Relaxed surfaces of Nb3Ge2 (P4/mbm)

Miller indices refer to the conventional cell with roughly a = 6.8 Å, c = 3.5 Å. A slab's termination, or an adsorbate's site, needn't be the most stable one. Unless it was free, the lattice is the bulk crystal's, which may come from another functional.

A (211) slab (40 Ge and 60 Nb atoms), relaxed in PBEsol:
100
Lattice="9.8125 0 0 -4.7345 14.4868 0 0 0 26.3146" pbc="T T F"
Nb 0.402 0.182 7.822
Ge 3.084 2.918 8.129
Ge 6.765 6.639 8.104
Ge 5.641 10.156 8.138
Ge -0.484 13.875 8.095
Ge 7.903 1.471 8.302
Nb 2.107 13.448 8.408
Nb -0.485 6.127 8.454
Ge 0.695 8.657 8.494
Ge 4.441 12.334 8.454
Ge 1.931 5.095 8.607
Nb 7.533 4.093 8.698
Nb 4.617 5.177 8.695
Nb 0.258 11.33 8.674
Nb -2.693 12.486 8.696
Nb 0.309 2.874 8.797
Nb 2.839 10.211 8.76
Nb 5.268 1.719 9.074
Nb -2.02 8.949 9.107
Nb 2.538 0.818 9.673
Nb 5.115 8.062 9.685
Nb 2.233 7.106 10.376
Nb 4.8 14.346 10.387
Ge 6.872 0.259 10.607
Ge 5.705 3.791 10.576
Ge -0.413 7.485 10.631
Ge -1.579 11.044 10.564
Nb 0.192 4.859 10.812
Nb 7.132 6.109 10.83
Nb 2.735 12.106 10.787
Nb -0.1 13.326 10.813
Nb 2.996 3.698 10.868
Nb 5.507 10.946 10.867
Ge 3.36 9.485 11.095
Ge 0.831 2.255 11.158
Nb 7.922 2.611 11.24
Ge 4.439 5.954 11.164
Nb 0.638 9.846 11.226
Ge -2.812 13.189 11.195
Nb 5.061 1.652 11.992
Nb -2.214 8.9 11.989
Nb 2.248 0.709 12.802
Ge 8.24 4.638 12.838
Nb 4.79 7.951 12.773
Ge 0.972 11.875 12.837
Ge 9.354 1.008 12.932
Ge 2.085 8.255 12.898
Nb -0.125 6.9 13.148
Nb 2.393 14.153 13.13
Nb 5.546 4.493 13.166
Nb 2.711 5.696 13.157
Nb -1.706 11.726 13.185
Nb 5.25 12.94 13.157
Ge 3.336 3.137 13.417
Ge 5.88 10.384 13.383
Nb 0.632 3.441 13.541
Ge 6.994 6.754 13.477
Nb 3.173 10.683 13.513
Ge -0.285 14.004 13.478
Nb 7.636 2.492 14.325
Nb 0.36 9.74 14.323
Nb 4.783 1.547 15.089
Nb -2.501 8.781 15.075
Ge 3.499 12.69 15.12
Ge 2.062 1.907 15.219
Ge 0.983 5.438 15.151
Ge 4.59 9.137 15.157
Nb -0.085 0.446 15.448
Nb 2.426 7.694 15.447
Nb -1.71 5.284 15.485
Nb 5.23 6.533 15.502
Nb 0.788 12.553 15.502
Nb -2.048 13.773 15.527
Ge 5.834 3.907 15.683
Ge -0.284 7.601 15.739
Ge -1.451 11.133 15.707
Ge 7 0.349 15.751
Nb 3.189 4.286 15.938
Nb 5.699 11.533 15.928
Nb 0.306 3.33 16.63
Nb 2.883 10.574 16.642
Nb 7.441 2.443 17.208
Nb 0.154 9.673 17.241
Nb 5.112 8.518 17.518
Nb 5.164 0.062 17.641
Nb 2.583 1.181 17.554
Nb 0.804 6.216 17.62
Nb -2.112 7.299 17.617
Nb 3.38 13.393 17.618
Ge 3.491 6.297 17.707
Ge 4.727 2.735 17.82
Nb 5.906 5.265 17.86
Nb -1.42 12.432 17.906
Ge -3.754 13.545 17.861
Ge -2.482 9.921 18.012
Ge -0.22 1.237 18.177
Ge -1.343 4.753 18.21
Ge 2.338 8.474 18.186
Ge 1.171 12.004 18.22
Nb 5.019 11.21 18.493

A (211) slab (20 Ge and 30 Nb atoms), relaxed in PBEsol with the first 17 atoms held:
50
Lattice="7.6755 0 0 -3.2459 9.2601 0 0 0 25.548" pbc="T T F"
Nb 2.807 6.365 11.237
Nb 4.633 3.993 12.004
Ge -1.036 8.377 12.083
Ge 5.237 1.349 12.16
Nb -0.22 2.795 12.391
Nb -0.016 5.879 12.398
Nb 4.006 8.972 12.384
Ge 2 4.242 12.622
Ge 5.026 6.474 12.698
Nb 2.603 1.598 12.778
Nb 1.184 8.486 13.544
Nb 3.01 6.114 14.311
Ge 0.587 1.239 14.39
Ge 3.614 3.47 14.467
Nb 5.629 1.833 14.69
Nb 5.833 4.917 14.698
Nb -1.639 8.001 14.705
Ge 5.213 6.305 7.33
Ge 2.271 4.052 7.375
Nb -2.822 8.883 7.684
Ge 2.085 9.173 7.728
Ge 0.567 2.255 7.838
Nb -0.368 4.777 7.932
Nb -0.303 7.883 7.916
Nb 3.139 1.41 8.006
Nb 2.704 6.508 8.342
Nb 4.422 4.281 8.919
Nb 6.277 1.875 9.626
Ge 0.582 6.252 9.808
Ge 3.553 8.515 9.865
Nb 1.399 0.702 10.061
Nb 1.575 3.722 10.092
Nb -2.069 6.839 10.058
Ge 3.659 2.151 10.339
Ge -1.038 4.34 10.4
Nb 0.98 8.728 10.468
Ge 0.439 6.333 14.923
Ge 3.401 8.596 14.996
Nb 0.965 3.695 15.16
Nb 2.777 1.368 15.909
Nb 1.283 8.313 16.464
Nb 3.983 4.138 16.813
Nb -0.053 0.87 16.87
Nb 4.276 6.971 16.874
Ge -1.109 3.35 17.023
Nb -0.799 5.913 17.11
Ge 1.919 5.769 17.267
Ge -1.249 8.506 17.435
Ge 4.94 1.487 17.452
Nb 1.426 3.184 17.737

A (221) slab (24 Ge and 36 Nb atoms), relaxed in PBEsol:
60
Lattice="9.6392 0 0 4.8196 8.5473 0 0 0 26.7209" pbc="T T F"
Ge 7.17 3.535 7.272
Nb 5.552 5.533 7.836
Ge 13.274 7.298 8.181
Nb 7.207 1.138 8.282
Ge 10.745 7.27 8.284
Nb 4.803 3.201 8.547
Nb 9.53 3.289 8.568
Ge 2.316 2.256 8.837
Nb 12.071 4.884 8.94
Ge 7.304 6.748 9.261
Nb 0.704 0.169 9.499
Nb 4.13 0.242 9.534
Nb 7.31 4.17 10.002
Ge 5.973 1.8 10.447
Ge 8.521 1.755 10.42
Nb 4.808 5.991 10.361
Nb 9.646 6.007 10.358
Nb 12.059 7.923 10.711
Ge 2.4 1.078 11.349
Nb 4.022 3.208 11.409
Nb 10.439 3.209 11.359
Ge 12.039 5.404 11.379
Nb 7.237 7.05 11.984
Nb 4.803 0.379 12.342
Nb 9.655 0.366 12.333
Ge 5.978 4.666 12.369
Ge 8.507 4.67 12.379
Nb 7.249 2.296 12.764
Ge 12.056 8.3 13.273
Ge 2.403 3.951 13.448
Nb 4.055 6.116 13.359
Nb 10.403 6.135 13.362
Nb 2.39 1.408 13.957
Ge 5.952 7.581 14.342
Nb 4.836 3.325 14.379
Nb 9.623 3.337 14.388
Ge 8.481 7.585 14.352
Nb 7.222 5.201 14.737
Nb 5.617 0.496 15.312
Ge 12.059 6.847 15.342
Nb 8.84 0.494 15.362
Ge 7.239 2.626 15.372
Nb 12.039 4.328 16.01
Ge 1.118 1.949 16.301
Ge 3.666 1.903 16.274
Nb 4.812 6.244 16.362
Nb 9.651 6.26 16.359
Nb 7.149 8.08 16.719
Nb 5.509 3.461 17.187
Nb 8.935 3.535 17.222
Ge 7.154 5.502 17.46
Nb 12.027 7.367 17.781
Ge 7.323 1.447 17.884
Nb 9.748 0.414 18.153
Nb 4.836 0.503 18.174
Nb 2.432 2.565 18.439
Ge 3.714 4.981 18.437
Ge 10.824 4.952 18.54
Nb 8.907 6.718 18.885
Ge 2.47 0.168 19.448

A (100) slab (16 Ge and 24 Nb atoms), relaxed in PBEsol:
40
Lattice="3.5294 0 0 0 13.6318 0 0 0 28.4118" pbc="T T F"
Nb 0 10.066 7.662
Ge 0 12.668 7.995
Ge 0 6.047 8.148
Nb 1.765 7.959 8.781
Nb 1.765 0.827 8.874
Nb 1.765 11.268 9.517
Ge 0 2.614 9.588
Nb 1.765 4.675 9.648
Ge 0 9.274 10.078
Nb 0 6.77 10.816
Nb 0 13.626 10.753
Ge 0 4.251 11.625
Ge 0 11.166 11.702
Nb 1.765 2.271 11.921
Nb 1.765 9.127 12.073
Nb 1.765 5.621 13.03
Nb 1.765 12.492 13.095
Ge 0 0.91 13.267
Ge 0 7.691 13.321
Nb 0 3.402 14.17
Nb 0 10.23 14.242
Ge 0 5.941 15.09
Ge 0 12.722 15.145
Nb 1.765 1.14 15.317
Nb 1.765 8.011 15.382
Nb 1.765 4.505 16.339
Nb 1.765 11.36 16.491
Ge 0 2.466 16.71
Ge 0 9.381 16.787
Nb 0 6.862 17.595
Nb 0 0.006 17.659
Ge 0 4.357 18.334
Nb 1.765 8.957 18.764
Ge 0 11.018 18.823
Nb 1.765 2.364 18.895
Nb 1.765 12.805 19.538
Nb 1.765 5.673 19.63
Ge 0 7.585 20.264
Ge 0 0.964 20.417
Nb 0 3.566 20.75

A (201) slab (20 Ge and 30 Nb atoms), relaxed in PBEsol:
50
Lattice="6.8159 0 0 0 9.8125 0 0 0 25.8938" pbc="T T F"
Ge 4.326 3.115 7.245
Ge 5.898 8.021 7.245
Nb 4.539 0.342 7.907
Nb 5.684 5.249 7.907
Nb 6.763 2.692 8.234
Nb 3.461 7.598 8.234
Ge 2.446 1.889 8.358
Ge 0.962 6.795 8.358
Nb 2.202 4.528 8.565
Nb 1.206 9.434 8.565
Ge 5.978 0.802 9.884
Ge 4.246 5.708 9.884
Nb 4.5 2.968 10.124
Nb 5.724 7.875 10.124
Nb 3.416 0.194 10.454
Nb 6.808 5.1 10.454
Nb 1.198 2.237 10.878
Nb 2.21 7.143 10.878
Ge 2.496 4.452 11.167
Ge 0.912 9.358 11.167
Ge 5.923 3.333 12.284
Ge 4.301 8.239 12.284
Nb 5.677 0.63 12.558
Nb 4.547 5.537 12.558
Nb 3.408 2.711 12.947
Nb 0 7.617 12.947
Nb 1.139 4.791 13.336
Nb 2.269 9.697 13.336
Ge 0.893 2.089 13.61
Ge 2.515 6.995 13.61
Ge 4.32 0.97 14.726
Ge 5.904 5.876 14.726
Nb 5.618 3.185 15.016
Nb 4.606 8.091 15.016
Nb 0.008 0.322 15.44
Nb 3.4 5.228 15.44
Nb 2.316 2.453 15.77
Nb 1.092 7.359 15.77
Ge 0.838 4.62 16.01
Ge 2.57 9.526 16.01
Nb 4.614 0.894 17.329
Nb 5.609 5.8 17.329
Ge 4.37 3.532 17.536
Ge 5.854 8.439 17.536
Nb 0.053 2.729 17.66
Nb 3.355 7.635 17.66
Nb 1.131 0.173 17.987
Nb 2.277 5.079 17.987
Ge 2.49 2.307 18.649
Ge 0.918 7.213 18.649

A (111) slab (16 Ge and 24 Nb atoms), relaxed in PBEsol:
40
Lattice="7.6755 0 0 1.6229 7.502 0 0 0 26.1702" pbc="T T F"
Ge 5.304 2.679 7.406
Nb 4.15 0.432 8.043
Ge 3.762 6.185 7.961
Nb 5.942 4.841 8.837
Nb 1.403 1.055 9.01
Ge 8.31 3.608 8.987
Nb 3.376 3.686 8.968
Nb 9 6.264 9.01
Nb 6.34 1.972 9.77
Ge 6.838 6.966 10.203
Ge 3.659 1.486 10.312
Nb 4.187 6.518 10.691
Ge 2.15 4.815 10.991
Nb 4.447 3.6 11.644
Nb 7.229 4.823 11.65
Nb 1.6 2.294 11.662
Nb 9.075 7.311 11.65
Ge 6.667 2.278 12.318
Nb 4.658 0.63 12.633
Ge 2.006 0.149 13.093
Ge 5.231 5.69 13.077
Nb 2.578 5.208 13.538
Ge 8.244 3.56 13.852
Nb 7.683 1.015 14.52
Nb 2.79 2.238 14.526
Nb 5.637 3.544 14.508
Nb 7.46 6.029 14.52
Ge 5.087 1.024 15.18
Nb 4.673 6.823 15.48
Ge 3.577 4.352 15.858
Ge 2.022 6.375 15.967
Nb 0.896 3.866 16.4
Nb 3.86 2.152 17.202
Ge 6.602 2.231 17.183
Nb 5.833 4.783 17.16
Nb 7.534 7.076 17.16
Nb 1.295 0.998 17.333
Nb 3.086 5.406 18.127
Ge 5.097 7.155 18.209
Ge 1.933 3.16 18.764
